Relaxed structures: P-3m1 BaMg2P2(10-11) on I-42m Cu2ZnSiTe4(001)

4 cells of BaMg2P2(10-11) on 4 of Cu2ZnSiTe4(001), with [1-210] along [110]; the film is strained by −0.5% and −3.2% in the plane and +0.9% along its normal. The learned potential PET-MAD placed the film on the substrate, for up to three pairs of terminations. DFT then relaxed up to 6 Å on each side of the interface, with the rest of the substrate held and the rest of the film rigid, and the same atoms of each slab alone.

The interface (28 Ba, 32 Cu, 56 Mg, 56 P, 16 Si, 64 Te and 16 Zn atoms), relaxed in r2SCAN+rVV10:
268
Lattice="5.952 5.952 0 -11.9041 11.9041 0 0 0 60.48" pbc="T T F"
Cu -2.992 5.987 7.455
Cu 2.96 5.987 7.455
Cu -8.944 11.939 7.455
Cu -2.992 11.939 7.455
Te -1.198 1.608 7.591
Te 1.218 4.357 7.592
Te -7.15 7.56 7.591
Te -1.198 7.56 7.591
Te -4.734 10.309 7.592
Te 1.218 10.309 7.592
Te -7.15 13.512 7.591
Te -4.734 16.261 7.592
Zn -2.978 8.921 9.093
Zn 2.974 8.921 9.093
Zn -8.93 14.873 9.093
Zn -2.978 14.873 9.093
Si -0.004 5.951 9.166
Si 5.948 5.951 9.166
Si -5.956 11.903 9.166
Si -0.004 11.903 9.166
Te -1.465 4.514 10.69
Te 4.487 4.514 10.69
Te -4.492 7.389 10.693
Te 1.46 7.389 10.693
Te -7.417 10.466 10.69
Te -1.465 10.466 10.69
Te -10.444 13.341 10.693
Te -4.492 13.341 10.693
Cu 0 2.976 12.121
Cu -2.976 5.952 12.121
Cu 2.976 5.952 12.121
Cu -5.952 8.928 12.121
Cu 0 8.928 12.121
Cu -8.928 11.904 12.121
Cu -2.976 11.904 12.121
Cu -5.952 14.88 12.121
Te -1.536 1.536 13.546
Te -4.416 4.416 13.546
Te 1.536 4.416 13.546
Te -7.488 7.488 13.546
Te -1.536 7.488 13.546
Te -10.368 10.368 13.546
Te -4.416 10.368 13.546
Te -7.488 13.44 13.546
Zn 0 0 15.082
Si -2.976 2.976 15.082
Si 2.976 2.976 15.082
Zn -5.952 5.952 15.082
Zn 0 5.952 15.082
Si -8.928 8.928 15.082
Si -2.976 8.928 15.082
Zn -5.952 11.904 15.082
Te 1.536 1.536 16.618
Te -1.536 4.416 16.618
Te 4.416 4.416 16.618
Te -4.416 7.488 16.618
Te 1.536 7.488 16.618
Te -7.488 10.368 16.618
Te -1.536 10.368 16.618
Te -4.416 13.44 16.618
Cu 0 2.976 18.043
Cu -2.976 5.952 18.043
Cu 2.976 5.952 18.043
Cu -5.952 8.928 18.043
Cu 0 8.928 18.043
Cu -8.928 11.904 18.043
Cu -2.976 11.904 18.043
Cu -5.952 14.88 18.043
Te -1.44 1.44 19.469
Te -4.512 4.512 19.469
Te 1.44 4.512 19.469
Te -7.392 7.392 19.469
Te -1.44 7.392 19.469
Te -10.464 10.464 19.469
Te -4.512 10.464 19.469
Te -7.392 13.344 19.469
Si 0 0 21.005
Zn -2.976 2.976 21.005
Zn 2.976 2.976 21.005
Si -5.952 5.952 21.005
Si 0 5.952 21.005
Zn -8.928 8.928 21.005
Zn -2.976 8.928 21.005
Si -5.952 11.904 21.005
Te 1.44 1.44 22.541
Te -1.44 4.512 22.541
Te 4.512 4.512 22.541
Te -4.512 7.392 22.541
Te 1.44 7.392 22.541
Te -7.392 10.464 22.541
Te -1.44 10.464 22.541
Te -4.512 13.344 22.541
Cu 0 2.976 23.966
Cu -2.976 5.952 23.966
Cu 2.976 5.952 23.966
Cu -5.952 8.928 23.966
Cu 0 8.928 23.966
Cu -8.928 11.904 23.966
Cu -2.976 11.904 23.966
Cu -5.952 14.88 23.966
Te 1.515 4.409 25.38
Te -7.462 7.49 25.38
Te -1.512 7.463 25.387
Te 4.38 7.494 25.377
Te -10.333 10.35 25.387
Te -4.435 10.401 25.37
Te 1.529 10.373 25.398
Te -7.481 13.431 25.39
Si 2.944 2.948 26.911
Si -8.805 8.991 26.949
Si -2.955 8.963 26.866
Zn -0.001 11.897 26.939
Zn -5.976 17.829 26.858
Zn -0.085 5.83 26.971
Si 2.894 8.873 26.954
Zn -5.887 11.988 26.968
Te 4.248 4.516 28.408
Te -4.281 7.472 28.414
Te -1.719 10.547 28.42
Te -10.388 13.339 28.398
Te -1.63 4.307 28.53
Te 1.464 7.402 28.488
Te -7.394 10.435 28.531
Te -4.307 13.532 28.47
Cu -0.423 8.676 29.643
Cu -5.611 15.385 29.636
Cu -0.294 2.528 29.924
Cu -5.488 9.243 29.907
Mg -3.366 7.835 31.156
Mg -0.4 10.952 31.225
Mg -10.675 12.4 31.204
Mg -7.946 15.387 31.154
Ba 2.285 8.289 31.796
P -1.005 8.512 31.816
Ba -5.209 12.713 31.815
P -5.487 16.002 31.792
Ba -0.743 5.335 31.864
P -3.997 5.528 31.873
Ba -8.25 9.741 31.867
P -8.375 13.015 31.889
P -0.495 2.128 32.149
P -5.041 9.531 32.122
P 2.394 5.118 32.274
P -2.038 12.539 32.262
Mg 4.75 5.716 33.017
Mg -2.666 10.193 33.02
Mg 1.869 2.759 33.102
Mg -5.638 7.17 33.085
Mg -3.651 5.21 34.399
Mg -0.631 8.168 34.405
Mg -8.092 12.655 34.404
Mg -5.117 15.611 34.399
P -1.265 5.807 35.161
P 1.721 8.789 35.174
P -8.704 10.274 35.166
P -5.718 13.249 35.168
Ba -1.048 2.629 35.379
Ba 1.931 5.605 35.404
Ba -5.524 10.064 35.379
Ba -2.538 13.031 35.4
P 2.154 2.386 35.637
P 5.155 5.362 35.565
P -5.28 6.865 35.63
P -2.303 9.804 35.562
Mg -2.899 7.447 36.387
Mg 0.077 10.423 36.387
Mg -10.339 11.911 36.387
Mg -7.363 14.887 36.387
Mg -0.953 5.508 37.789
Mg 2.023 8.483 37.789
Mg -8.393 9.972 37.789
Mg -5.417 12.948 37.789
P -1.563 3.139 38.602
P 1.413 6.115 38.602
P -6.027 10.579 38.602
P -3.051 13.555 38.602
Ba 1.639 2.91 38.789
Ba 4.615 5.886 38.789
Ba -5.801 7.374 38.789
Ba -2.825 10.35 38.789
P -2.597 7.147 38.975
P 0.379 10.123 38.975
P -10.037 11.611 38.975
P -7.061 14.588 38.975
Mg -3.208 4.779 39.79
Mg -0.231 7.755 39.79
Mg -7.671 12.219 39.79
Mg -4.695 15.195 39.79
Mg -1.262 2.84 41.192
Mg 1.714 5.816 41.192
Mg -5.726 10.28 41.192
Mg -2.75 13.256 41.192
P 1.104 3.447 42.005
P 4.08 6.423 42.005
P -6.336 7.911 42.005
P -3.36 10.887 42.005
Ba -3.134 7.682 42.192
Ba -0.158 10.658 42.192
Ba -10.574 12.146 42.192
Ba -7.598 15.122 42.192
P -2.906 4.48 42.378
P 0.07 7.456 42.378
P -7.37 11.92 42.378
P -4.394 14.896 42.378
Mg -0.54 5.088 43.193
Mg 2.436 8.064 43.193
Mg -7.98 9.552 43.193
Mg -5.004 12.528 43.193
Mg 1.405 3.149 44.595
Mg 4.381 6.125 44.595
Mg -6.035 7.613 44.595
Mg -3.059 10.589 44.595
P -3.668 8.22 45.408
P -0.692 11.196 45.408
P -11.108 12.684 45.408
P -8.132 15.66 45.408
Ba -3.442 5.015 45.595
Ba -0.466 7.991 45.595
Ba -7.906 12.455 45.595
Ba -4.93 15.431 45.595
P -0.239 4.789 45.781
P 2.737 7.765 45.781
P -7.679 9.253 45.781
P -4.703 12.229 45.781
Mg -0.849 2.42 46.596
Mg 2.127 5.396 46.596
Mg -5.313 9.861 46.596
Mg -2.337 12.837 46.596
Mg -3.367 7.922 47.998
Mg -0.391 10.898 47.998
Mg -10.807 12.386 47.998
Mg -7.831 15.361 47.998
P -3.97 5.548 48.76
P -0.994 8.524 48.76
P -8.434 12.988 48.76
P -5.458 15.964 48.76
Ba -0.758 5.31 48.972
Ba 2.218 8.286 48.972
Ba -8.198 9.774 48.972
Ba -5.222 12.75 48.972
P -0.536 2.114 49.229
P 2.44 5.09 49.229
P -5 9.554 49.229
P -2.024 12.53 49.229
Mg 1.844 2.71 50.011
Mg 4.82 5.686 50.011
Mg -5.596 7.174 50.011
Mg -2.62 10.15 50.011
Mg -3.594 5.174 51.287
Mg -0.618 8.15 51.287
Mg -8.058 12.614 51.287
Mg -5.082 15.59 51.287
P -1.262 5.817 52.135
P 1.713 8.793 52.135
P -8.703 10.281 52.135
P -5.727 13.257 52.135
Ba -1.076 2.657 52.498
Ba 1.9 5.633 52.498
Ba -5.54 10.097 52.498
Ba -2.564 13.073 52.498
P 2.161 2.399 52.598
P 5.137 5.375 52.598
P -5.279 6.863 52.598
P -2.303 9.839 52.598
Mg -2.906 7.464 53.053
Mg 0.069 10.44 53.053
Mg -10.347 11.928 53.053
Mg -7.37 14.904 53.053

The strained slab of P-3m1 BaMg2P2(10-11) alone (28 Ba, 56 Mg and 56 P atoms), relaxed in r2SCAN+rVV10:
140
Lattice="5.952 5.952 0 -11.9041 11.9041 0 0 0 35.84" pbc="T T F"
Mg -3.381 7.927 7.054
Mg -0.405 10.903 7.054
Mg -10.821 12.391 7.054
Mg -7.845 15.367 7.054
P -3.982 5.552 7.507
P -1.006 8.528 7.507
P -8.445 12.992 7.506
P -5.47 15.968 7.506
Ba -0.752 5.298 7.606
Ba 2.224 8.275 7.608
Ba -8.192 9.763 7.608
Ba -5.216 12.738 7.605
P -0.564 2.135 7.961
P 2.412 5.111 7.961
P -5.029 9.575 7.96
P -2.053 12.551 7.96
Mg 1.778 2.769 8.811
Mg 4.754 5.745 8.811
Mg -5.662 7.233 8.811
Mg -2.687 10.209 8.811
Mg -3.66 5.228 10.097
Mg -0.684 8.204 10.097
Mg -8.124 12.668 10.097
Mg -5.148 15.644 10.097
P -1.28 5.824 10.879
P 1.696 8.801 10.879
P -8.72 10.289 10.879
P -5.744 13.265 10.879
Ba -1.064 2.632 11.134
Ba 1.911 5.608 11.133
Ba -5.528 10.072 11.134
Ba -2.552 13.048 11.134
P 2.15 2.392 11.347
P 5.126 5.368 11.347
P -5.29 6.856 11.347
P -2.314 9.832 11.347
Mg -2.916 7.457 12.117
Mg 0.06 10.433 12.117
Mg -10.356 11.921 12.117
Mg -7.38 14.897 12.117
Mg -0.971 5.518 13.519
Mg 2.005 8.494 13.519
Mg -8.411 9.982 13.519
Mg -5.435 12.958 13.519
P -1.581 3.149 14.332
P 1.396 6.125 14.332
P -6.045 10.589 14.332
P -3.068 13.566 14.332
Ba 1.621 2.92 14.519
Ba 4.597 5.896 14.519
Ba -5.819 7.385 14.519
Ba -2.842 10.361 14.519
P -2.615 7.158 14.705
P 0.361 10.134 14.705
P -10.055 11.622 14.705
P -7.079 14.598 14.705
Mg -3.225 4.79 15.52
Mg -0.249 7.766 15.52
Mg -7.689 12.23 15.52
Mg -4.713 15.206 15.52
Mg -1.28 2.851 16.922
Mg 1.696 5.827 16.922
Mg -5.743 10.291 16.922
Mg -2.767 13.267 16.922
P 1.087 3.458 17.735
P 4.063 6.434 17.735
P -6.353 7.922 17.735
P -3.377 10.898 17.735
Ba -3.151 7.693 17.922
Ba -0.175 10.669 17.922
Ba -10.591 12.157 17.922
Ba -7.615 15.133 17.922
P -2.924 4.491 18.108
P 0.052 7.467 18.108
P -7.388 11.931 18.108
P -4.412 14.907 18.108
Mg -0.558 5.098 18.922
Mg 2.418 8.075 18.922
Mg -7.998 9.562 18.922
Mg -5.022 12.539 18.922
Mg 1.388 3.16 20.325
Mg 4.364 6.136 20.325
Mg -6.052 7.623 20.325
Mg -3.076 10.6 20.325
P 0.778 0.791 21.138
P 3.754 3.767 21.138
P -3.686 8.231 21.138
P -0.71 11.207 21.138
Ba -3.46 5.026 21.324
Ba -0.484 8.002 21.324
Ba -7.924 12.466 21.324
Ba -4.948 15.442 21.324
P -0.256 4.8 21.511
P 2.72 7.776 21.511
P -7.696 9.264 21.511
P -4.72 12.239 21.511
Mg -0.866 2.431 22.325
Mg 2.11 5.407 22.325
Mg -5.33 9.871 22.325
Mg -2.354 12.847 22.325
Mg -3.385 7.932 23.728
Mg -0.409 10.908 23.728
Mg -10.825 12.396 23.728
Mg -7.849 15.372 23.728
P -3.987 5.559 24.489
P -1.011 8.535 24.489
P -8.451 12.999 24.489
P -5.475 15.975 24.489
Ba -0.775 5.321 24.702
Ba 2.201 8.297 24.702
Ba -8.215 9.785 24.702
Ba -5.239 12.761 24.702
P -0.554 2.125 24.959
P 2.422 5.101 24.959
P -5.018 9.565 24.959
P -2.042 12.541 24.959
Mg 1.826 2.72 25.741
Mg 4.802 5.696 25.741
Mg -5.614 7.184 25.741
Mg -2.638 10.161 25.741
Mg -3.612 5.185 27.017
Mg -0.636 8.161 27.017
Mg -8.076 12.625 27.017
Mg -5.1 15.601 27.017
P -1.28 5.828 27.865
P 1.696 8.804 27.865
P -8.72 10.292 27.865
P -5.744 13.268 27.865
Ba -1.094 2.668 28.228
Ba 1.882 5.644 28.228
Ba -5.558 10.108 28.228
Ba -2.582 13.084 28.228
P 2.143 2.409 28.328
P 5.119 5.385 28.328
P -5.297 6.873 28.328
P -2.321 9.849 28.328
Mg -2.924 7.474 28.783
Mg 0.052 10.45 28.783
Mg -10.364 11.938 28.783
Mg -7.388 14.914 28.783
